Relaxed structures from a DFT study of an interstitial N2 molecule in amorphous In-Ga-Zn oxide (In:Ga:Zn = 1:2:1)

They can include metastable forms and reference structures, such as a clean host or a free molecule. Learned potentials proposed many of the starting structures, and made any amorphous part.

A periodic cell (Ga36In18N2O99Zn18), relaxed in r2SCAN:
173
Lattice="12.9681 0 0 0 12.9681 0 0 0 12.9681" pbc="T T T"
Ga 5.801 10.687 0.05
O 0.038 1.413 0.12
Ga 11.385 8.367 0.09
Ga 1.187 6.29 0.21
O 2.635 7.579 0.238
O 11.649 10.221 0.322
O 2.23 12.593 0.261
O 12.72 4.953 0.426
O 5.218 5.202 0.484
O 6.832 9.214 0.605
Zn 2.577 3.536 0.655
Ga 8.596 9.819 0.734
O 12.926 7.669 0.834
O 9.663 8.244 0.764
In 11.118 1.389 1.009
O 4.72 11.853 1.047
O 3.351 1.82 1.084
O 7.232 11.703 1.097
O 7.681 3.631 1.166
Ga 9.203 6.487 1.199
Ga 1.49 1.062 1.298
O 2.278 5.256 1.314
Zn 3.816 6.434 1.309
O 1.754 10.132 1.329
O 9.115 1.094 1.575
Ga 6.547 5.003 1.733
O 7.497 6.551 1.808
Ga 0.785 8.814 2.047
Ga 11.274 10.904 2.05
Ga 12.828 4.135 2.066
O 1.112 2.733 2.189
O 11.295 3.082 2.243
Zn 6.388 8.14 2.19
O 9.449 10.607 2.247
O 11.69 12.645 2.198
O 6.302 1.419 2.308
O 10.477 5.893 2.334
In 2.913 11.583 2.321
Ga 6.036 12.537 2.287
Ga 7.933 2.216 2.372
Zn 4.426 1.882 2.69
O 4.63 7.509 2.676
O 1.312 12.882 2.762
O 12.245 9.581 2.93
O 4.31 0.005 3.339
O 1.724 7.835 3.273
O 6.208 4.681 3.489
Ga 12.717 0.076 3.837
O 8.745 2.967 3.849
O 3.639 3.251 3.767
O 0.409 4.767 3.763
Ga 3.459 8.39 3.766
O 7.308 8.777 3.783
O 3.571 10.25 3.819
O 6.752 11.812 3.846
Ga 10.612 2.816 3.942
Ga 10.638 6.107 4.098
In 8.39 10.604 4.104
In 1.656 3.032 4.217
Zn 0.668 6.637 4.296
O 11.265 1.208 4.467
Ga 4.826 4.259 4.66
O 11.816 7.378 4.75
Ga 11.714 9.461 4.703
O 10.96 4.384 4.93
O 12.084 11.581 4.881
O 0.969 1.204 4.969
In 7.733 4.314 5.092
O 9.068 6.397 5.069
Ga 7.595 7.62 5.126
O 9.908 9.453 5.072
In 5.195 12.358 5.082
O 6.013 3.159 5.572
O 3.385 8.233 5.621
Zn 3.088 10.18 5.777
Zn 10.588 12.837 5.816
O 6.804 6.126 5.918
O 4.089 5.288 6.008
O 1.737 11.498 6.123
O 8.798 11.528 6.136
Ga 2.017 0.371 6.175
O 1.556 3.624 6.276
In 12.61 4.495 6.272
O 0.828 6.349 6.269
O 12.702 9.429 6.28
O 3.808 0.381 6.458
Zn 2.736 6.663 6.564
O 7.603 8.75 6.613
O 4.918 10.756 6.607
O 6.209 0.401 6.678
O 9.371 1.231 6.651
Ga 0.012 11.206 6.749
Ga 9.18 9.745 6.839
O 8.792 4.126 6.949
In 12.316 7.593 7.132
Ga 5.467 5.833 7.161
In 9.323 6.223 7.216
In 5.51 2.395 7.39
Ga 9.981 2.721 7.393
O 11.835 2.817 7.38
Zn 5.862 9.202 7.382
O 11.598 12.211 7.412
O 11.388 5.667 7.614
O 10.203 8.142 7.576
In 8.049 12.963 7.643
O 1.228 0.714 7.84
Ga 4.963 12.27 7.761
Ga 2.444 3.904 7.853
O 5.247 7.413 8.029
N 2.236 8.556 8.046
O 5.955 4.442 8.2
O 3.694 2.634 8.377
O 2.736 5.659 8.392
Ga 0.064 1.984 8.535
N 2.938 9.196 8.59
O 9.153 10.342 8.631
O 0.832 11.039 8.677
O 7.01 1.949 8.826
Zn 10.585 11.747 8.895
O 6.513 12.101 8.923
O 1.162 3.373 9.129
O 3.734 11.98 9.103
Ga 1.941 12.456 9.078
O 9.705 3.07 9.244
In 7.703 3.972 9.154
O 12.635 8.249 9.155
Zn 10.721 4.785 9.306
O 8.938 5.781 9.281
O 5.916 9.5 9.463
O 9.199 12.936 9.543
In 10.315 8.618 9.679
Ga 5.463 7.75 9.848
Ga 0.206 9.929 9.973
O 12.184 1.459 10.113
Ga 2.964 5.918 10.207
In 7.744 10.41 10.228
O 11.336 10.414 10.239
Zn 4.74 10.892 10.328
In 3.25 2.433 10.448
O 1.947 0.643 10.492
In 6.544 0.687 10.454
Zn 12.728 6.809 10.498
O 3.733 7.567 10.532
In 10.099 1.519 10.647
O 8.494 8.482 10.608
O 11.941 4.969 10.68
O 4.06 4.554 10.808
O 6.358 6.592 10.921
Zn 0.602 4.031 10.983
Zn 8.341 6.633 11.091
O 7.12 4.013 11.226
O 1.389 6.026 11.225
O 4.751 1.241 11.285
O 1.449 9.562 11.275
Ga 0.372 0.72 11.434
O 11.264 7.699 11.387
O 6.431 11.599 11.45
O 12.909 11.889 11.513
Ga 5.616 5.056 11.639
O 8.009 1.477 11.75
O 1.896 3.033 11.881
Ga 2.998 8.707 11.861
Ga 11.113 11.341 11.884
O 4.329 9.968 11.976
O 9.134 10.831 12.168
O 10.529 0.113 12.266
O 10.174 2.952 12.302
Ga 8.359 3.371 12.443
Zn 11.038 4.76 12.434
O 9.205 5.549 12.533
Zn 1.223 11.022 12.682
Zn 3.936 0.379 12.771
In 8.507 12.808 12.966

A periodic cell (Ga36In18N2O99Zn18), relaxed in HSE06:
173
Lattice="12.9681 0 0 0 12.9681 0 0 0 12.9681" pbc="T T T"
Ga 5.806 10.687 0.049
O 0.048 1.412 0.098
Ga 11.375 8.399 0.134
Ga 1.18 6.315 0.22
O 2.633 7.588 0.228
O 2.255 12.61 0.229
O 12.713 4.988 0.422
O 11.63 10.251 0.387
O 5.217 5.203 0.464
Zn 2.601 3.549 0.62
O 6.834 9.244 0.663
O 9.66 8.281 0.818
Ga 8.594 9.859 0.785
O 12.92 7.698 0.867
In 11.137 1.389 0.995
O 3.375 1.836 1.072
O 7.667 3.619 1.136
O 7.24 11.729 1.082
O 4.732 11.854 1.051
Ga 9.166 6.522 1.192
Ga 1.519 1.075 1.26
O 2.272 5.26 1.297
Zn 3.815 6.438 1.292
O 1.737 10.16 1.365
O 9.127 1.132 1.54
Ga 6.541 4.992 1.714
O 7.464 6.551 1.812
Ga 12.868 4.128 2.029
Ga 0.763 8.85 2.079
Ga 11.255 10.944 2.117
O 1.126 2.725 2.176
O 11.302 3.115 2.175
Zn 6.373 8.145 2.231
O 11.684 12.684 2.224
O 6.317 1.415 2.326
O 10.393 5.889 2.347
O 9.434 10.63 2.316
In 2.931 11.589 2.329
Ga 6.047 12.539 2.286
Ga 7.936 2.229 2.362
Zn 4.429 1.878 2.697
O 4.608 7.501 2.681
O 1.335 12.892 2.71
O 12.229 9.619 2.99
O 1.693 7.843 3.285
O 6.205 4.588 3.448
O 4.33 12.966 3.352
O 0.419 4.751 3.732
Ga 12.788 0.144 3.811
O 8.764 2.987 3.829
O 3.641 3.25 3.773
Ga 3.434 8.381 3.762
O 7.286 8.771 3.842
O 3.552 10.233 3.802
O 6.754 11.816 3.838
Ga 10.634 2.886 3.878
Ga 10.578 6.077 4.097
In 1.667 3.055 4.211
In 8.36 10.592 4.163
Zn 0.658 6.603 4.281
O 11.399 1.361 4.451
Ga 4.832 4.258 4.656
O 11.788 7.322 4.704
Ga 11.64 9.239 4.693
O 1.086 1.205 4.932
O 10.976 4.406 4.92
O 12.144 11.747 4.914
In 7.712 4.281 5.093
O 9.051 6.384 5.13
Ga 7.563 7.575 5.144
O 9.883 9.451 5.117
In 5.248 12.402 5.093
O 6.001 3.148 5.58
O 3.375 8.218 5.612
O 6.68 6.075 5.768
Zn 3.13 10.18 5.764
Zn 10.822 0.079 5.853
O 4.052 5.242 6.019
O 1.754 11.47 6.15
Ga 2.04 0.338 6.175
O 12.65 9.406 6.235
O 8.561 11.371 6.205
O 1.522 3.65 6.269
In 12.589 4.494 6.291
O 0.796 6.368 6.265
O 3.826 0.342 6.466
Zn 2.721 6.648 6.55
O 9.391 1.184 6.638
O 4.958 10.755 6.59
Ga 12.953 11.196 6.647
O 6.218 0.429 6.698
O 7.627 8.576 6.71
O 8.802 4.122 6.924
Ga 9.138 9.683 6.889
Ga 5.455 5.824 7.124
In 9.37 6.224 7.242
In 12.359 7.607 7.212
In 5.518 2.413 7.407
Ga 9.953 2.703 7.382
O 11.812 2.794 7.372
Zn 5.88 9.189 7.373
O 11.607 12.177 7.428
O 11.41 5.666 7.635
O 10.245 8.132 7.626
In 8.054 12.902 7.612
O 1.23 0.714 7.819
Ga 2.427 3.909 7.842
Ga 4.962 12.26 7.755
O 5.232 7.393 8.005
N 2.226 8.59 8.05
O 5.989 4.457 8.167
O 3.692 2.656 8.368
O 2.7 5.659 8.395
Ga 0.062 1.973 8.525
N 2.945 9.202 8.589
O 9.158 10.312 8.676
O 0.83 11.036 8.689
O 6.991 1.974 8.843
Zn 10.584 11.731 8.905
O 6.503 12.104 8.92
O 1.139 3.373 9.108
O 3.733 11.966 9.095
Ga 1.938 12.445 9.055
O 9.693 3.056 9.224
In 7.701 3.974 9.159
O 12.651 8.263 9.196
Zn 10.723 4.756 9.316
O 8.937 5.759 9.269
O 5.926 9.475 9.451
O 9.203 12.954 9.501
In 10.332 8.635 9.721
Ga 5.45 7.729 9.818
Ga 0.213 9.961 10.002
O 12.178 1.44 10.096
Ga 2.956 5.916 10.202
In 7.736 10.371 10.242
O 11.339 10.427 10.271
Zn 4.753 10.877 10.315
In 6.542 0.672 10.427
In 3.251 2.418 10.428
O 1.931 0.652 10.455
Zn 12.719 6.821 10.543
O 3.73 7.562 10.521
In 10.103 1.51 10.621
O 8.516 8.481 10.636
O 11.933 4.981 10.69
O 4.063 4.558 10.786
O 6.351 6.584 10.893
Zn 0.609 4.047 10.965
Zn 8.332 6.628 11.082
O 7.123 4.019 11.221
O 1.391 6.033 11.232
O 4.754 1.23 11.251
O 1.465 9.574 11.289
Ga 0.37 0.704 11.415
O 11.284 7.751 11.426
O 6.445 11.57 11.438
O 12.912 11.879 11.536
Ga 5.613 5.056 11.623
O 7.987 1.447 11.736
O 1.916 3.045 11.851
Ga 3.008 8.706 11.851
Ga 11.118 11.342 11.922
O 4.342 9.961 11.973
O 10.139 2.96 12.246
O 9.146 10.845 12.211
O 10.533 0.126 12.253
Ga 8.323 3.297 12.422
Zn 11.011 4.768 12.443
O 9.215 5.61 12.536
Zn 1.255 11.03 12.693
Zn 3.967 0.393 12.774
In 8.523 12.817 12.963
